Relaxed structures from a DFT study of Ni substituting for Al at the Σ5 (210)[001] symmetric tilt grain boundary in L12 Al3Sc

They can include metastable forms and reference structures, such as a clean host or a free molecule. Learned potentials proposed many of the starting structures, and made any amorphous part.

A periodic cell (Al80NiSc27), relaxed in r2SCAN:
108
Lattice="12.2598 0 0 0 12.2598 0 0 0 12.2598" pbc="T T T"
Sc 4.075 0.009 0.009
Sc 8.189 0.009 0.009
Al 6.133 2.044 0.004
Sc 4.076 4.08 0.009
Sc 8.189 4.08 0.009
Al 2.042 6.124 0.008
Al 6.132 6.126 0.007
Al 10.222 6.125 0.008
Sc 0.003 8.174 0.001
Sc 4.085 8.174 0.004
Sc 8.18 8.174 0.004
Al 2.043 10.223 0.008
Al 6.132 10.223 0.007
Al 10.222 10.223 0.007
Al 1.964 2.044 0.082
Al 10.301 2.045 0.083
Al 6.132 0.003 2.044
Al 1.96 0.086 2.045
Al 10.303 0.086 2.044
Ni 0.002 2.044 2.044
Al 4.097 2.045 2.044
Al 8.168 2.044 2.044
Al 1.962 4.002 2.045
Al 10.304 4.003 2.044
Al 6.132 4.085 2.044
Al 0.003 6.123 2.044
Al 4.077 6.12 2.044
Al 8.188 6.12 2.044
Al 2.042 8.174 2.045
Al 6.132 8.174 2.044
Al 10.222 8.174 2.044
Al 0.002 10.225 2.044
Al 4.076 10.228 2.045
Al 8.188 10.228 2.044
Al 1.963 2.043 4.005
Al 10.301 2.044 4.006
Sc 4.075 0.009 4.08
Sc 8.189 0.008 4.08
Al 6.132 2.044 4.084
Sc 0.002 4.111 4.112
Sc 4.076 4.079 4.079
Sc 8.19 4.08 4.08
Al 2.043 6.125 4.081
Al 6.132 6.125 4.082
Al 10.222 6.125 4.08
Sc 0.002 8.174 4.087
Sc 4.085 8.174 4.085
Sc 8.179 8.174 4.084
Al 2.042 10.223 4.08
Al 6.132 10.222 4.082
Al 10.222 10.223 4.08
Sc 0.002 12.237 4.112
Al 2.042 0.008 6.125
Al 6.132 0.005 6.126
Al 10.222 0.007 6.125
Al 0.002 2.044 6.124
Al 4.076 2.044 6.12
Al 8.188 2.044 6.12
Al 2.042 4.08 6.125
Al 6.132 4.082 6.126
Al 10.222 4.08 6.126
Al 0.003 6.134 6.135
Al 4.088 6.127 6.128
Al 8.175 6.126 6.128
Al 2.048 8.174 6.131
Al 6.133 8.174 6.126
Al 10.216 8.174 6.131
Al 0.002 10.214 6.134
Al 4.089 10.221 6.128
Al 8.175 10.221 6.128
Sc 0.003 0.002 8.174
Sc 4.086 0.003 8.174
Sc 8.179 0.003 8.174
Al 2.043 2.044 8.174
Al 6.132 2.044 8.174
Al 10.222 2.044 8.174
Sc 0.002 4.087 8.174
Sc 4.086 4.085 8.175
Sc 8.179 4.085 8.174
Al 2.049 6.13 8.174
Al 6.132 6.126 8.175
Al 10.216 6.13 8.174
Sc 0.002 8.174 8.174
Sc 4.097 8.174 8.174
Sc 8.167 8.174 8.174
Al 2.049 10.217 8.174
Al 6.132 10.222 8.174
Al 10.216 10.218 8.174
Al 2.043 0.008 10.223
Al 6.133 0.006 10.223
Al 10.222 0.008 10.223
Al 0.003 2.044 10.225
Al 4.076 2.045 10.229
Al 8.188 2.044 10.228
Al 2.043 4.081 10.223
Al 6.133 4.083 10.223
Al 10.222 4.08 10.223
Al 0.003 6.134 10.214
Al 4.09 6.127 10.22
Al 8.175 6.127 10.22
Al 2.048 8.174 10.217
Al 6.132 8.174 10.222
Al 10.217 8.174 10.217
Al 0.002 10.214 10.213
Al 4.09 10.222 10.22
Al 8.176 10.221 10.22
Sc 0.003 4.111 12.236
Sc 0.003 12.237 12.236

A periodic cell (Al125NiSc42), relaxed in r2SCAN with the first 24 atoms held:
168
Lattice="12.2598 0 0 0 9.1379 0 0 0 26.415" pbc="T T T"
Al 2.043 1.541 0.216
Al 6.13 1.541 0.216
Al 10.217 1.541 0.216
Sc 0 8.482 0.871
Sc 4.087 8.482 0.871
Sc 8.173 8.482 0.871
Al 2.043 4.019 1.262
Al 6.13 4.019 1.262
Al 10.217 4.019 1.262
Al 0 2.273 1.929
Al 4.087 2.273 1.929
Al 8.173 2.273 1.929
Al 0 6.841 24.487
Al 4.087 6.841 24.487
Al 8.173 6.841 24.487
Al 2.043 8.588 25.153
Al 6.13 8.588 25.153
Al 10.217 8.588 25.153
Sc 0 3.913 25.544
Sc 4.087 3.913 25.544
Sc 8.173 3.913 25.544
Al 2.043 6.11 26.199
Al 6.13 6.11 26.199
Al 10.217 6.11 26.199
Al 2.045 6.922 2.264
Al 6.132 6.923 2.262
Al 10.218 6.923 2.263
Al 2.044 0.463 2.871
Al 6.131 0.463 2.871
Al 10.217 0.463 2.871
Sc 0.001 5.025 2.986
Sc 4.086 5.025 2.986
Sc 8.173 5.026 2.987
Al 0.001 7.796 3.843
Al 4.085 7.795 3.843
Al 8.173 7.798 3.84
Al 2.042 3.202 3.897
Al 6.127 3.201 3.896
Al 10.216 3.202 3.896
Sc 0 1.388 4.763
Sc 4.083 1.388 4.763
Sc 8.172 1.391 4.763
Al 2.043 5.926 4.832
Al 6.127 5.93 4.829
Al 10.218 5.93 4.829
Al -0.001 4.111 5.729
Al 4.084 4.111 5.729
Al 8.171 4.115 5.726
Al 2.042 8.69 5.672
Al 6.125 8.692 5.672
Al 10.219 8.692 5.671
Al 2.042 2.289 6.635
Al 6.123 2.292 6.627
Al 10.221 2.292 6.627
Sc 0.003 6.858 6.628
Sc 4.081 6.858 6.628
Sc 8.172 6.864 6.62
Al 0.009 0.468 7.544
Al 4.076 0.468 7.544
Al 8.172 0.47 7.527
Al 2.042 5.023 7.592
Al 6.126 5.029 7.579
Al 10.219 5.029 7.58
Al 2.042 7.806 8.433
Al 6.12 7.802 8.418
Al 10.223 7.802 8.419
Sc 0.008 3.191 8.496
Sc 4.076 3.191 8.496
Sc 8.173 3.193 8.486
Al 6.113 1.383 9.349
Al 2.043 1.39 9.384
Al 10.233 1.383 9.35
Al 0.002 5.917 9.407
Al 4.082 5.917 9.407
Al 8.172 5.928 9.386
Sc 0.028 8.704 10.316
Sc 4.055 8.704 10.316
Sc 8.171 8.702 10.265
Al 6.117 4.113 10.373
Al 10.224 4.113 10.373
Al 2.041 4.064 10.516
Al 2.04 6.747 10.937
Al 6.129 6.797 10.947
Al 10.211 6.796 10.946
Al 8.171 2.327 11.299
Al 0.055 2.375 11.419
Al 4.027 2.376 11.418
Al 6.124 0.612 11.957
Al 10.22 0.613 11.957
Al 2.043 0.78 12.094
Sc 8.172 5.263 12.34
Sc 4.119 5.282 12.357
Sc 12.225 5.285 12.356
Ni 2.038 3.095 12.893
Al 6.145 3.066 13.025
Al 10.194 3.067 13.025
Al 2.042 7.639 13.351
Al 6.141 7.627 13.4
Al 10.203 7.628 13.399
Sc 4.145 0.641 14.089
Sc 12.198 0.643 14.089
Sc 8.171 0.675 14.083
Al 2.043 5.025 14.339
Al 6.145 5.171 14.467
Al 10.201 5.172 14.467
Al 0.026 6.859 15.088
Al 4.057 6.86 15.088
Al 8.171 6.893 15.136
Al 2.043 2.284 15.191
Al 6.139 2.215 15.475
Al 10.207 2.215 15.475
Al 2.043 8.724 16.012
Sc 4.099 4.125 16.131
Sc 12.246 4.124 16.129
Al 6.133 8.683 16.064
Al 10.213 8.684 16.064
Sc 8.173 4.127 16.169
Al 0.039 1.371 16.98
Al 4.046 1.371 16.98
Al 8.173 1.357 17.038
Al 2.043 5.943 17.005
Al 6.129 5.953 17.081
Al 10.218 5.952 17.081
Al 2.042 3.207 17.928
Sc 0.011 7.768 17.91
Sc 4.074 7.767 17.91
Sc 8.173 7.766 17.946
Al 6.128 3.227 18.007
Al 10.217 3.227 18.006
Al 2.043 0.46 18.831
Al 6.12 0.469 18.833
Al 10.226 0.469 18.832
Al 0.011 5.037 18.877
Al 4.072 5.037 18.877
Al 8.172 5.038 18.902
Sc 0.008 2.297 19.778
Sc 4.076 2.297 19.778
Sc 8.172 2.297 19.803
Al 2.042 6.863 19.777
Al 6.122 6.865 19.794
Al 10.221 6.864 19.794
Al 2.041 4.122 20.736
Al 0.002 8.69 20.684
Al 4.083 8.689 20.684
Al 8.172 8.689 20.694
Al 6.123 4.124 20.752
Al 10.22 4.123 20.751
Al 2.042 1.368 21.583
Al 6.123 1.365 21.587
Al 10.221 1.365 21.587
Sc 4.081 5.96 21.65
Sc 0.003 5.96 21.65
Sc 8.172 5.962 21.658
Al 2.041 7.774 22.517
Al 6.125 7.773 22.522
Al 10.217 7.772 22.523
Al 0.001 3.228 22.571
Al 4.082 3.228 22.571
Al 8.172 3.229 22.579
Sc 0.001 0.457 23.427
Sc 4.084 0.456 23.427
Sc 8.173 0.457 23.428
Al 2.04 5.03 23.54
Al 6.124 5.03 23.544
Al 10.216 5.03 23.545
Al 2.042 2.356 24.154
Al 6.126 2.356 24.153
Al 10.217 2.355 24.153

A periodic cell (Al125NiSc42), relaxed in r2SCAN with the first 24 atoms held:
168
Lattice="12.2598 0 0 0 9.1379 0 0 0 26.415" pbc="T T T"
Al 2.043 1.541 0.216
Al 6.13 1.541 0.216
Al 10.217 1.541 0.216
Sc 0 8.482 0.871
Sc 4.087 8.482 0.871
Sc 8.173 8.482 0.871
Al 2.043 4.019 1.262
Al 6.13 4.019 1.262
Al 10.217 4.019 1.262
Al 0 2.273 1.929
Al 4.087 2.273 1.929
Al 8.173 2.273 1.929
Al 0 6.841 24.487
Al 4.087 6.841 24.487
Al 8.173 6.841 24.487
Al 2.043 8.588 25.153
Al 6.13 8.588 25.153
Al 10.217 8.588 25.153
Sc 0 3.913 25.544
Sc 4.087 3.913 25.544
Sc 8.173 3.913 25.544
Al 2.043 6.11 26.199
Al 6.13 6.11 26.199
Al 10.217 6.11 26.199
Al 2.045 6.922 2.26
Al 6.132 6.921 2.26
Al 10.218 6.921 2.26
Al 2.044 0.461 2.871
Al 6.13 0.461 2.87
Al 10.218 0.461 2.87
Sc -0.001 5.025 2.983
Sc 4.087 5.025 2.983
Sc 8.174 5.023 2.983
Al -0.001 7.795 3.838
Al 4.086 7.795 3.837
Al 8.173 7.793 3.839
Al 2.042 3.197 3.894
Al 6.127 3.196 3.892
Al 10.216 3.196 3.893
Sc 0.003 1.383 4.769
Sc 4.081 1.383 4.768
Sc 8.172 1.383 4.764
Al 2.042 5.926 4.823
Al 6.131 5.925 4.824
Al 10.214 5.925 4.824
Al -0.001 4.108 5.721
Al 4.084 4.107 5.721
Al 8.171 4.109 5.721
Al 2.042 8.683 5.669
Al 6.125 8.685 5.67
Al 10.219 8.685 5.671
Al 2.042 2.275 6.64
Al 6.124 2.28 6.624
Al 10.22 2.28 6.624
Sc 0.001 6.856 6.614
Sc 4.083 6.856 6.614
Sc 8.172 6.858 6.618
Al 8.172 0.454 7.526
Al 0.02 0.452 7.56
Al 4.064 0.452 7.56
Al 2.042 5.025 7.569
Al 6.128 5.018 7.566
Al 10.217 5.019 7.566
Al 2.042 7.79 8.435
Al 6.114 7.784 8.423
Al 10.229 7.784 8.424
Sc 0.005 3.186 8.473
Sc 4.08 3.185 8.473
Sc 8.173 3.176 8.477
Al 6.11 1.361 9.348
Al 10.236 1.361 9.349
Al 4.09 5.913 9.378
Al 8.171 5.907 9.379
Al 12.253 5.913 9.378
Al 2.042 1.361 9.468
Al 2.041 4.097 10.345
Al 6.114 4.083 10.349
Al 10.228 4.083 10.349
Sc 8.171 8.679 10.266
Sc 0.032 8.657 10.361
Sc 4.05 8.658 10.358
Al 2.04 6.719 10.933
Al 6.132 6.758 10.945
Al 10.208 6.757 10.945
Al 0.071 2.245 11.318
Al 4.013 2.246 11.319
Al 8.171 2.312 11.291
Al 6.137 0.61 11.95
Ni 2.045 0.748 11.916
Al 10.208 0.61 11.95
Sc 4.1 5.202 12.299
Sc 8.171 5.208 12.319
Sc 12.244 5.201 12.299
Al 2.04 2.969 13
Al 6.094 3.058 12.998
Al 10.244 3.058 12.998
Al 2.04 7.832 13.25
Al 6.12 7.644 13.384
Al 10.228 7.645 13.384
Sc 0.009 0.733 14.041
Sc 4.074 0.731 14.041
Sc 8.172 0.705 14.072
Al 2.044 5.228 14.352
Al 6.13 5.182 14.437
Al 10.217 5.181 14.437
Al 0.028 6.925 15.058
Al 4.057 6.926 15.059
Al 8.172 6.907 15.102
Al 2.044 2.229 15.473
Al 6.128 2.236 15.457
Al 10.218 2.237 15.456
Al 2.044 8.708 16.024
Al 6.122 8.709 16.043
Al 10.227 8.709 16.043
Sc 0.011 4.147 16.115
Sc 4.077 4.147 16.116
Sc 8.173 4.149 16.148
Al 4.089 1.374 17.019
Al 8.173 1.375 17.022
Al 12.258 1.374 17.019
Al 2.044 5.973 17.028
Al 6.124 5.967 17.059
Al 10.225 5.967 17.059
Sc 0.004 7.777 17.922
Sc 4.082 7.777 17.921
Sc 8.173 7.778 17.926
Al 2.043 3.246 17.989
Al 6.125 3.244 17.996
Al 10.221 3.244 17.996
Al 2.043 0.477 18.831
Al 6.128 0.478 18.836
Al 10.219 0.478 18.836
Al 0.004 5.05 18.876
Al 4.081 5.05 18.876
Al 8.172 5.051 18.888
Sc 0.001 2.309 19.796
Sc 4.084 2.309 19.796
Sc 8.173 2.309 19.796
Al 2.043 6.874 19.784
Al 6.127 6.875 19.789
Al 10.218 6.875 19.789
Al 2.042 4.134 20.748
Al 6.128 4.134 20.748
Al 10.216 4.134 20.748
Al 0.001 8.698 20.69
Al 4.084 8.698 20.689
Al 8.173 8.699 20.691
Al 2.043 1.373 21.588
Al 6.129 1.373 21.59
Al 10.216 1.372 21.589
Sc 0 5.968 21.651
Sc 4.084 5.968 21.652
Sc 8.172 5.969 21.654
Al 2.041 7.779 22.52
Al 6.127 7.779 22.521
Al 10.216 7.779 22.521
Al 4.086 3.236 22.576
Al 8.172 3.236 22.577
Al 12.258 3.236 22.576
Sc 0 0.462 23.431
Sc 4.085 0.462 23.431
Sc 8.173 0.462 23.432
Al 2.04 5.036 23.544
Al 6.126 5.036 23.544
Al 10.213 5.036 23.545
Al 2.043 2.361 24.155
Al 6.129 2.361 24.154
Al 10.215 2.361 24.155

A periodic cell (Al125NiSc42), relaxed in r2SCAN with the first 24 atoms held:
168
Lattice="12.2598 0 0 0 9.1379 0 0 0 26.415" pbc="T T T"
Al 2.043 1.541 0.216
Al 6.13 1.541 0.216
Al 10.217 1.541 0.216
Sc 0 8.482 0.871
Sc 4.087 8.482 0.871
Sc 8.173 8.482 0.871
Al 2.043 4.019 1.262
Al 6.13 4.019 1.262
Al 10.217 4.019 1.262
Al 0 2.273 1.929
Al 4.087 2.273 1.929
Al 8.173 2.273 1.929
Al 0 6.841 24.487
Al 4.087 6.841 24.487
Al 8.173 6.841 24.487
Al 2.043 8.588 25.153
Al 6.13 8.588 25.153
Al 10.217 8.588 25.153
Sc 0 3.913 25.544
Sc 4.087 3.913 25.544
Sc 8.173 3.913 25.544
Al 2.043 6.11 26.199
Al 6.13 6.11 26.199
Al 10.217 6.11 26.199
Al 2.048 6.923 2.259
Al 6.131 6.923 2.26
Al 10.215 6.923 2.259
Al 2.046 0.463 2.865
Al 6.13 0.464 2.872
Al 10.214 0.463 2.865
Sc 0 5.029 2.977
Sc 4.091 5.027 2.983
Sc 8.169 5.027 2.982
Al 0 7.797 3.831
Al 4.088 7.797 3.84
Al 8.171 7.797 3.84
Al 2.044 3.201 3.887
Al 6.128 3.202 3.898
Al 10.212 3.201 3.886
Sc 4.086 1.388 4.764
Sc 8.17 1.388 4.764
Sc 12.258 1.389 4.75
Al 2.045 5.929 4.82
Al 6.129 5.929 4.83
Al 10.213 5.929 4.82
Al 4.086 4.111 5.728
Al 8.169 4.111 5.727
Al 12.258 4.114 5.703
Al 2.042 8.688 5.655
Al 6.128 8.691 5.681
Al 10.215 8.688 5.654
Al 2.041 2.284 6.616
Al 6.128 2.289 6.634
Al 10.215 2.284 6.617
Sc 4.085 6.859 6.62
Sc 8.172 6.858 6.619
Sc 12.258 6.858 6.61
Al 4.083 0.465 7.539
Al 8.175 0.465 7.538
Al 12.258 0.46 7.512
Al 2.042 5.024 7.573
Al 6.129 5.018 7.579
Al 10.216 5.024 7.574
Sc 12.258 3.192 8.41
Al 2.042 7.802 8.402
Al 6.128 7.789 8.434
Al 10.214 7.801 8.402
Sc 4.063 3.184 8.499
Sc 8.194 3.184 8.498
Al 1.97 1.4 9.381
Al 6.128 1.379 9.357
Al 10.287 1.4 9.381
Al 4.1 5.914 9.39
Al 8.156 5.914 9.389
Al 12.258 5.899 9.367
Sc 12.258 8.629 10.246
Sc 4.044 8.699 10.3
Sc 8.21 8.699 10.299
Al 1.897 4.016 10.422
Al 10.356 4.016 10.42
Al 6.127 4.106 10.356
Al 2.049 6.742 10.913
Al 10.203 6.741 10.912
Al 6.126 6.781 10.962
Ni 12.256 2.263 11.237
Al 4.032 2.324 11.331
Al 8.224 2.323 11.331
Al 6.128 0.598 11.944
Al 1.915 0.702 11.949
Al 10.341 0.7 11.948
Sc 4.059 5.21 12.323
Sc 8.199 5.207 12.321
Sc 12.257 5.473 12.379
Al 1.55 3.071 12.983
Al 6.126 3.057 12.99
Al 10.697 3.07 12.981
Al 2.058 7.655 13.347
Al 10.197 7.653 13.347
Al 6.129 7.638 13.401
Sc 4.079 0.686 14.051
Sc 8.178 0.687 14.051
Sc 12.256 0.613 14.15
Al 2.06 5.149 14.437
Al 10.198 5.149 14.438
Al 6.13 5.167 14.441
Al 4.082 6.896 15.104
Al 8.173 6.895 15.105
Al 12.258 6.89 15.115
Al 2.05 2.243 15.419
Al 10.208 2.243 15.42
Al 6.13 2.228 15.452
Al 6.13 8.7 16.047
Sc -0.001 4.124 16.11
Al 2.05 8.701 16.052
Al 10.21 8.702 16.053
Sc 4.096 4.143 16.168
Sc 8.162 4.142 16.168
Al -0.001 1.374 17.03
Al 4.082 1.367 17.011
Al 8.177 1.367 17.012
Al 2.038 5.953 17.064
Al 6.13 5.964 17.072
Al 10.222 5.953 17.065
Sc -0.001 7.773 17.93
Sc 4.083 7.771 17.932
Sc 8.175 7.771 17.933
Al 2.036 3.228 17.99
Al 6.13 3.232 18.005
Al 10.223 3.227 17.99
Al 2.04 0.469 18.842
Al 6.13 0.471 18.838
Al 10.219 0.469 18.842
Al 4.083 5.045 18.898
Al 8.173 5.044 18.897
Al 12.258 5.039 18.884
Sc -0.001 2.3 19.801
Sc 4.083 2.301 19.794
Sc 8.175 2.301 19.794
Al 2.039 6.867 19.795
Al 6.128 6.87 19.796
Al 10.217 6.867 19.795
Al -0.001 8.691 20.696
Al 4.085 8.693 20.694
Al 8.173 8.694 20.694
Al 2.041 4.128 20.752
Al 6.128 4.128 20.756
Al 10.216 4.127 20.751
Al 2.042 1.368 21.593
Al 6.129 1.369 21.591
Al 10.215 1.368 21.592
Sc 4.083 5.965 21.658
Sc 8.174 5.964 21.658
Sc 12.258 5.962 21.657
Al 2.04 7.776 22.525
Al 6.128 7.776 22.524
Al 10.215 7.776 22.525
Al 4.086 3.231 22.578
Al 8.172 3.231 22.578
Al 12.258 3.231 22.579
Sc -0.001 0.461 23.434
Sc 4.086 0.459 23.433
Sc 8.173 0.46 23.432
Al 2.04 5.033 23.547
Al 6.127 5.032 23.546
Al 10.214 5.032 23.547
Al 2.043 2.359 24.156
Al 6.129 2.358 24.156
Al 10.214 2.359 24.156

A periodic cell (Al125NiSc42), relaxed in r2SCAN with the first 24 atoms held:
168
Lattice="12.2598 0 0 0 9.1379 0 0 0 26.415" pbc="T T T"
Al 2.043 1.541 0.216
Al 6.13 1.541 0.216
Al 10.217 1.541 0.216
Sc 0 8.482 0.871
Sc 4.087 8.482 0.871
Sc 8.173 8.482 0.871
Al 2.043 4.019 1.262
Al 6.13 4.019 1.262
Al 10.217 4.019 1.262
Al 0 2.273 1.929
Al 4.087 2.273 1.929
Al 8.173 2.273 1.929
Al 0 6.841 24.487
Al 4.087 6.841 24.487
Al 8.173 6.841 24.487
Al 2.043 8.588 25.153
Al 6.13 8.588 25.153
Al 10.217 8.588 25.153
Sc 0 3.913 25.544
Sc 4.087 3.913 25.544
Sc 8.173 3.913 25.544
Al 2.043 6.11 26.199
Al 6.13 6.11 26.199
Al 10.217 6.11 26.199
Al 2.045 6.925 2.259
Al 6.133 6.925 2.26
Al 10.217 6.925 2.26
Al 2.043 0.461 2.87
Al 6.13 0.462 2.87
Al 10.217 0.462 2.87
Sc 4.088 5.027 2.975
Sc 8.174 5.027 2.981
Sc 12.258 5.027 2.976
Al 0 7.794 3.838
Al 4.086 7.794 3.838
Al 8.173 7.796 3.839
Al 2.042 3.198 3.888
Al 6.127 3.198 3.892
Al 10.215 3.199 3.892
Sc 0.002 1.381 4.766
Sc 4.082 1.38 4.765
Sc 8.172 1.387 4.763
Al 2.043 5.927 4.815
Al 6.129 5.928 4.823
Al 10.217 5.928 4.824
Al 4.085 4.11 5.711
Al 8.171 4.116 5.721
Al 12.258 4.11 5.711
Al 2.042 8.681 5.686
Al 6.125 8.688 5.671
Al 10.219 8.688 5.671
Al 2.042 2.288 6.617
Al 6.123 2.286 6.62
Al 10.22 2.287 6.62
Sc 0.004 6.855 6.61
Sc 4.08 6.856 6.61
Sc 8.172 6.86 6.618
Al 8.172 0.462 7.524
Al 2.042 5.017 7.544
Al 0.022 0.448 7.554
Al 4.062 0.448 7.553
Al 6.113 5.037 7.58
Al 10.231 5.038 7.581
Al 6.107 7.789 8.422
Al 10.235 7.789 8.422
Sc 0.006 3.194 8.465
Sc 4.078 3.193 8.464
Sc 8.172 3.19 8.47
Al 2.041 7.731 8.519
Al 6.111 1.373 9.337
Al 10.234 1.373 9.338
Al 2.043 1.389 9.358
Al 0.08 5.947 9.436
Al 4.003 5.947 9.436
Al 8.171 5.925 9.381
Al 6.112 4.126 10.342
Al 10.228 4.127 10.342
Sc 0.03 8.665 10.344
Sc 4.053 8.665 10.342
Sc 8.171 8.698 10.264
Al 2.041 4.223 10.362
Ni 2.041 6.675 10.821
Al 6.126 6.774 10.933
Al 10.212 6.773 10.933
Al 8.171 2.337 11.283
Al 0.008 2.35 11.282
Al 4.074 2.351 11.282
Al 6.13 0.621 11.948
Al 10.214 0.622 11.948
Al 2.043 0.668 11.97
Sc 8.171 5.247 12.332
Sc 0.015 5.296 12.333
Sc 4.068 5.295 12.332
Al 2.038 3.103 13.012
Al 6.111 3.08 12.998
Al 10.226 3.08 12.999
Al 2.042 7.54 13.106
Al 6.129 7.642 13.378
Al 10.217 7.642 13.379
Sc 4.096 0.704 14.058
Sc 8.172 0.706 14.064
Sc 12.249 0.704 14.058
Al 2.043 5.206 14.447
Al 6.127 5.179 14.454
Al 10.219 5.179 14.454
Al 0.018 6.915 15.072
Al 4.067 6.915 15.072
Al 8.172 6.903 15.112
Al 2.043 2.224 15.455
Al 6.131 2.241 15.457
Al 10.215 2.241 15.457
Al 2.044 8.685 15.986
Al 6.13 8.706 16.047
Al 10.22 8.705 16.047
Sc 0.004 4.144 16.147
Sc 4.081 4.144 16.147
Sc 8.173 4.146 16.162
Al 0 1.369 17.017
Al 4.086 1.37 17.017
Al 8.173 1.372 17.023
Al 2.044 5.96 17.072
Al 6.128 5.966 17.072
Al 10.221 5.966 17.073
Sc 0.005 7.776 17.921
Sc 4.082 7.776 17.921
Sc 8.173 7.777 17.933
Al 2.043 3.236 17.999
Al 6.128 3.239 18.003
Al 10.219 3.239 18.004
Al 2.043 0.472 18.829
Al 6.128 0.473 18.839
Al 10.218 0.473 18.839
Al 0 5.048 18.892
Al 4.084 5.048 18.893
Al 8.172 5.049 18.898
Sc 0.001 2.303 19.796
Sc 4.085 2.303 19.796
Sc 8.172 2.304 19.798
Al 2.043 6.876 19.792
Al 6.126 6.873 19.795
Al 10.218 6.873 19.794
Al 0.001 8.695 20.691
Al 4.085 8.695 20.691
Al 8.173 8.696 20.695
Al 2.042 4.13 20.753
Al 6.128 4.131 20.755
Al 10.216 4.131 20.754
Al 2.043 1.369 21.589
Al 6.128 1.37 21.592
Al 10.217 1.369 21.592
Sc 0 5.967 21.657
Sc 4.084 5.967 21.658
Sc 8.172 5.967 21.658
Al 2.041 7.778 22.523
Al 6.127 7.778 22.523
Al 10.215 7.778 22.523
Al -0.001 3.233 22.578
Al 4.085 3.233 22.578
Al 8.172 3.233 22.579
Sc 0 0.461 23.432
Sc 4.085 0.461 23.432
Sc 8.173 0.461 23.432
Al 2.041 5.034 23.546
Al 6.126 5.034 23.546
Al 10.214 5.034 23.546
Al 2.042 2.359 24.155
Al 6.129 2.359 24.156
Al 10.216 2.36 24.156
